Relaxed surfaces of Pb2Sr2FeMnWTaO12 (Cc)

Miller indices refer to the conventional cell with roughly a = 11.4 Å, b = 11.3 Å, c = 8.1 Å, beta = 89.9°. A slab's termination, or an adsorbate's site, needn't be the most stable one. Unless it was free, the lattice is the bulk crystal's, which may come from another functional.

A (110) slab (4 Fe, 4 Mn, 48 O, 8 Pb, 8 Sr, 4 Ta and 4 W atoms), relaxed in r2SCAN with the first 36 atoms held:
80
Lattice="8.058 0 0 0.0006 8.0499 0 0 0 31.5037" pbc="T T F"
Ta 4.038 4.127 13.536
O 4.32 6.016 13.47
O 5.958 3.668 13.594
Mn 0.03 4.124 13.637
O 2.039 7.886 13.563
W 7.982 0.042 13.666
Ta 3.918 0.102 13.656
O 0.287 1.896 13.67
O 8.006 6.22 13.7
O 6.14 0.198 13.858
O 3.853 1.992 13.939
O 2.196 4.17 14.021
O 0.229 0.065 15.584
Pb 6.273 2.378 15.604
O 3.983 7.693 15.577
Sr 1.871 2.164 15.712
O 8 3.922 15.746
Sr 1.856 6.098 15.714
O 4.248 4.224 15.758
Pb 5.994 6.403 15.884
O 2.179 4.076 17.548
Fe 0.03 0.101 17.592
O 4.097 2.195 17.624
W 4.063 4.068 17.6
O 6.143 7.947 17.611
Mn 4.034 0.1 17.707
Fe 7.989 4.126 17.691
O 0.113 6.066 17.735
O 0.075 2.041 17.774
O 2 8.013 17.828
O 5.982 4.09 17.898
O 4.069 5.922 17.964
Pb 1.845 6.205 19.352
Sr 6.118 2.073 19.524
Pb 1.698 2.18 19.499
Sr 6.117 6.189 19.54
O 4.005 4.131 7.582
Pb 6.392 6.057 8.028
W 3.984 4.014 9.291
O 6.163 7.815 9.39
O 0.086 5.963 9.454
O 4.179 2.184 9.649
O 5.977 4.27 9.551
Mn 4.089 0.072 9.7
O 2.113 3.962 9.689
Fe 8.042 0.186 9.792
O 8.002 2.077 9.781
Fe 8.036 4.001 9.824
O 3.989 5.928 9.768
O 1.951 0.088 9.867
Pb 1.958 6.101 11.055
Pb 1.985 2.067 11.232
Sr 6.047 2.178 11.497
Sr 6.044 6.058 11.512
O 4.05 3.898 11.686
O 7.922 4.133 11.66
O 7.824 0.016 11.759
O 4.392 0.15 11.79
O 0.175 4.049 19.691
O 4.343 0.101 19.848
O 3.933 3.882 19.754
O 7.879 0.016 19.861
O 1.923 0.36 21.511
O 7.571 1.926 21.615
Mn 0.052 4.149 21.646
O 3.818 6.038 21.56
Ta 4.269 4.113 21.66
O 6.076 4.307 21.713
W 0.112 0.041 21.752
Ta 4.276 0.007 21.771
O 4.274 2.038 21.829
O 0.289 6.248 21.876
O 6.112 7.779 21.965
O 3.438 4.076 23.355
O 0.516 3.701 23.539
O 0.281 0.426 23.612
Sr 2.334 1.962 23.601
Sr 2.083 6.017 23.58
O 3.574 7.939 23.559
Pb 6.863 2.325 23.73

A (010) slab (4 Fe, 4 Mn, 48 O, 8 Pb, 8 Sr, 4 Ta and 4 W atoms), relaxed in r2SCAN with the first 28 atoms held:
80
Lattice="8.0499 0 0 -0.0012 11.4176 0 0 0 26.828" pbc="T T F"
O 4.074 4.333 11.796
O 0.063 7.1 11.781
O 0.144 1.101 11.856
O 3.666 10.155 12.015
O 3.86 1.536 12.069
O 8.011 4.262 12.121
O 3.92 7.189 12.098
O 0.197 9.839 12.073
O 6.014 11.403 13.083
Pb 2.376 8.513 13.217
Ta 4.126 0.138 13.329
Pb 6.203 3.297 13.31
Fe 0.099 5.824 13.344
O 2.039 5.664 13.441
O 6.064 5.664 13.387
Ta 0.101 0.138 13.499
Pb 2.178 3.297 13.518
Fe 4.124 5.824 13.484
Pb 6.401 8.513 13.611
O 1.989 11.403 13.745
O 3.986 4.262 14.707
O 7.945 7.189 14.73
O 7.885 1.536 14.759
O 4.221 9.839 14.755
O 7.691 10.155 14.813
O 4.169 1.101 14.972
O 0.049 4.333 15.032
O 4.088 7.1 15.047
Pb 7.365 2.162 7.342
O 6.002 0.578 7.455
Pb 2.81 8.234 8.028
Ta 8.025 5.888 8.108
O 1.761 5.979 8.066
Fe 4.508 11.402 8.237
O 7.445 7.381 8.994
O 4.312 4.26 9.146
O 7.585 4.521 9.225
O 3.758 10.024 9.237
O 0.073 1.73 9.312
O 3.959 1.431 9.374
O 4.176 7.328 9.472
O 0.028 10.164 9.462
O 1.729 8.26 10.136
Sr 2.004 0.272 10.411
W 4.079 3.045 10.376
Sr 6.304 0.295 10.491
O 2.131 3.106 10.545
Mn 0.094 3.003 10.644
W 7.987 8.763 10.568
Sr 2.216 5.807 10.72
Mn 4.11 8.709 10.669
O 5.942 2.759 10.771
Sr 5.903 5.946 10.752
O 6.14 8.753 10.852
O 2.115 8.753 15.976
O 1.918 2.759 16.057
Sr 6.241 5.807 16.108
Sr 1.878 5.946 16.076
Mn 4.119 3.003 16.185
Mn 0.085 8.709 16.159
Sr 2.279 0.295 16.337
O 6.156 3.105 16.283
W 3.962 8.763 16.26
Sr 6.029 0.272 16.416
W 0.054 3.045 16.451
O 5.754 8.26 16.692
O 0.151 7.328 17.356
O 4.053 10.164 17.366
O 7.985 1.43 17.453
O 4.097 1.729 17.516
O 3.56 4.521 17.604
O 7.784 10.024 17.591
O 0.287 4.26 17.682
O 3.42 7.381 17.834
Fe 0.483 11.402 18.592
Ta 4.001 5.888 18.72
O 5.786 5.98 18.762
Pb 6.834 8.234 18.8
O 1.975 0.579 19.375
Pb 3.34 2.162 19.487

A (110) slab (4 Fe, 4 Mn, 48 O, 8 Pb, 8 Sr, 4 Ta and 4 W atoms), relaxed in r2SCAN with the first 37 atoms held:
80
Lattice="8.058 0 0 0.0006 8.0499 0 0 0 31.3687" pbc="T T F"
Sr 1.84 2.163 11.971
O 7.969 3.921 12.004
O 4.217 4.223 12.017
Sr 1.825 6.097 11.973
Pb 5.963 6.403 12.142
O 2.148 4.075 13.807
Fe 8.056 0.1 13.851
O 4.066 2.194 13.883
W 4.032 4.067 13.859
Fe 7.958 4.125 13.95
O 6.112 7.946 13.869
Mn 4.003 0.099 13.966
O 0.044 2.041 14.033
O 0.082 6.066 13.994
O 1.969 8.012 14.086
O 5.951 4.09 14.157
O 4.038 5.921 14.223
Pb 1.814 6.204 15.611
Sr 6.087 2.072 15.783
Pb 1.667 2.179 15.758
Sr 6.086 6.188 15.798
O 0.143 3.988 15.919
O 3.937 3.861 15.974
O 4.395 0.145 16.13
O 7.922 0.05 16.099
O 4.32 6.016 17.787
O 5.958 3.668 17.911
Ta 4.038 4.127 17.853
O 2.039 7.886 17.879
W 7.982 0.042 17.983
Ta 3.918 0.102 17.973
O 0.287 1.896 17.987
Mn 0.03 4.124 17.954
O 8.006 6.22 18.017
O 6.14 0.198 18.175
O 3.853 1.992 18.256
O 2.196 4.17 18.338
O 7.751 3.951 7.915
O 7.689 0.033 8.039
Pb 1.556 2.838 7.966
O 4.323 3.956 7.962
Sr 6.155 6.007 7.991
Sr 6.014 2.054 8.107
O 4.588 8.045 8.107
O 2.015 7.772 9.747
W 8.049 0.021 9.825
O 0.425 1.894 9.808
Ta 4.082 4.116 9.788
Ta 3.893 0.032 9.851
O 4.413 6.002 9.851
O 2.146 4.107 9.998
Mn 7.928 4.163 10.021
O 7.88 6.217 10.01
O 3.81 1.949 10.051
O 5.938 3.569 10.075
O 6.203 0.32 10.223
O 0.258 0.128 11.838
O 3.941 7.742 11.82
Pb 6.229 2.19 11.984
O 0.243 0.061 19.929
Pb 6.254 2.296 19.903
O 7.969 3.911 19.941
O 3.906 7.804 19.929
Sr 1.94 2.178 20.013
Sr 1.913 6.121 19.993
O 4.153 4.277 20.082
Pb 6.278 6.302 20.509
Fe 0.054 3.957 21.82
O 2.128 4.273 21.829
O 6.179 0.039 21.918
Mn 4.117 0.205 21.925
Fe 0.051 0.269 21.896
W 4.142 4.013 21.894
O 0.234 2.095 22.007
O 5.988 3.91 21.984
O 0.017 5.927 21.996
O 3.831 2.245 22.179
O 2.049 7.772 22.207
O 4.082 5.52 22.918
Pb 1.795 6.022 23.513

A (100) slab (4 Fe, 4 Mn, 48 O, 8 Pb, 8 Sr, 4 Ta and 4 W atoms), relaxed in r2SCAN with the first 32 atoms held:
80
Lattice="8.0499 0 0 0 11.3737 0 0 0 26.705" pbc="T T F"
Ta 0.102 0.085 11.895
Sr 2.163 2.986 11.896
Sr 6.097 2.998 11.886
Fe 0.1 5.617 11.918
Fe 4.125 5.757 11.918
Sr 2.072 8.376 11.886
Sr 6.188 8.388 11.896
Ta 4.127 11.289 11.895
O 1.991 0.331 12.048
O 6.016 11.043 12.048
O 2.041 5.714 12.078
O 6.066 5.66 12.078
O 7.693 1.399 13.296
O 3.668 9.974 13.296
O 4.075 4.069 13.409
O 0.05 7.305 13.409
O 8.013 4.394 13.48
O 3.988 6.98 13.48
O 4.223 1.341 13.612
O 0.198 10.033 13.612
Pb 6.204 5.583 14.446
Pb 2.179 5.791 14.446
O 2.195 2.769 14.822
W 4.067 2.777 14.781
Mn 0.099 2.872 14.836
Mn 4.124 8.502 14.836
W 0.042 8.597 14.781
O 6.22 8.604 14.822
Pb 6.403 0.197 14.938
Pb 2.378 11.176 14.938
O 5.921 3.03 15.042
O 1.896 8.344 15.042
O 7.955 1.635 7.821
O 3.929 9.738 7.821
O 0.159 4.446 8.041
O 4.184 6.928 8.042
O 4.185 1.46 8.165
O 0.161 9.914 8.165
Pb 2.434 0.057 8.504
Pb 6.46 11.317 8.501
W 0.105 2.965 9.007
W 4.13 8.409 9.007
O 1.953 2.752 9.344
Mn 4.159 2.779 9.323
O 6.154 3.132 9.323
Pb 6.099 5.576 9.309
Pb 2.074 5.798 9.309
O 2.129 8.241 9.323
Mn 0.134 8.595 9.324
O 5.978 8.623 9.343
O 4.024 4.423 10.422
O 8.048 6.951 10.422
O 7.837 1.269 10.494
O 3.812 10.104 10.494
O 0.102 4.031 10.753
O 4.128 7.342 10.753
O 4.156 1.621 11.007
O 0.131 9.753 11.007
O 3.888 4.498 16.008
O 7.913 6.876 16.008
O 4.086 1.791 16.447
O 0.061 9.582 16.447
O 8.025 1.767 16.475
O 4 9.607 16.475
Fe 0.038 0.064 17.285
Fe 4.063 11.31 17.285
O 6.031 5.522 17.421
O 2.006 5.851 17.421
O 2.072 0.031 17.608
Sr 2.025 2.727 17.649
Sr 6.05 8.647 17.649
O 6.097 11.343 17.608
Sr 6.107 2.84 17.701
Ta 4.042 5.496 17.672
Ta 0.017 5.878 17.672
Sr 2.082 8.534 17.701
O 0.089 4.082 18.271
O 4.114 7.292 18.272
O 3.96 4.072 18.805
O 7.985 7.302 18.805

A (001) slab (4 Fe, 4 Mn, 48 O, 8 Pb, 8 Sr, 4 Ta and 4 W atoms, net moment 1.5 μB), relaxed in r2SCAN with the first 35 atoms held:
80
Lattice="8.058 0 0 0.031 8.0579 0 0 0 31.3162" pbc="T T F"
O 5.927 3.929 13.015
O 3.905 1.992 13.208
O 0.112 1.937 13.335
O 7.969 6.081 13.268
O 5.92 0.175 13.437
O 2.147 7.883 13.422
W 4.031 7.935 13.414
Ta 4.006 3.871 13.474
Mn 8.057 3.972 13.471
O 2.165 4.356 13.517
Fe 7.958 8.026 13.472
O 4.216 6.093 13.57
O 4.006 0.241 15.268
O 0.051 0.012 15.413
O 4.289 3.805 15.363
Sr 1.825 6.049 15.444
Sr 6.055 1.817 15.535
Pb 1.783 1.629 15.551
O 7.975 4.035 15.566
Pb 5.963 6.219 15.75
O 3.952 5.912 17.04
O 2.007 3.898 17.233
O 6.112 7.946 17.293
O 1.938 0.105 17.359
O 7.891 2.117 17.447
W 7.951 4.001 17.439
O 4.364 2.148 17.542
Ta 3.887 3.992 17.499
O 0.198 5.919 17.462
Fe 8.057 7.927 17.497
Mn 4.003 8.042 17.496
O 6.109 4.193 17.595
O 0.257 4.006 19.293
O 0.013 0.051 19.438
O 3.822 4.274 19.388
Pb 6.012 6.246 7.346
O 7.748 4.811 7.928
O 4.361 5.208 8.392
O 6.284 7.539 9.082
O 1.94 3.882 9.246
O 0.008 1.955 9.291
O 4.153 1.982 9.376
W 7.923 3.753 9.364
Fe 0.103 7.942 9.381
Mn 3.827 8.055 9.432
Ta 3.803 3.816 9.509
O 1.94 7.602 9.472
O 6.134 3.738 9.785
O 0.189 4.42 11.055
O 3.806 4.315 11.327
O 8.025 0.047 11.418
Sr 6.006 1.688 11.351
Sr 1.89 6.095 11.543
O 4.077 7.953 11.514
Pb 1.608 1.659 11.556
Pb 6.294 5.883 11.655
Sr 5.995 1.778 19.395
Pb 1.844 1.71 19.48
Sr 1.892 6.066 19.559
O 3.99 7.955 19.594
Pb 6.081 5.915 19.8
O 5.933 3.774 21.031
O 5.933 0.295 21.348
O 0.335 2.008 21.311
O 3.752 2.002 21.256
O 7.908 5.996 21.319
Mn 8.05 3.939 21.381
Fe 7.886 7.997 21.431
O 2.172 7.738 21.541
Ta 4.01 3.899 21.617
O 2.172 4.465 21.581
O 4.368 6.085 21.605
W 4.04 7.91 21.582
O 0.022 0.196 23.343
O 4.138 0.313 23.31
Pb 1.536 1.928 23.29
Sr 6.118 1.983 23.262
O 8.038 3.762 23.252
Sr 1.213 5.974 23.318
O 4.309 3.693 23.389
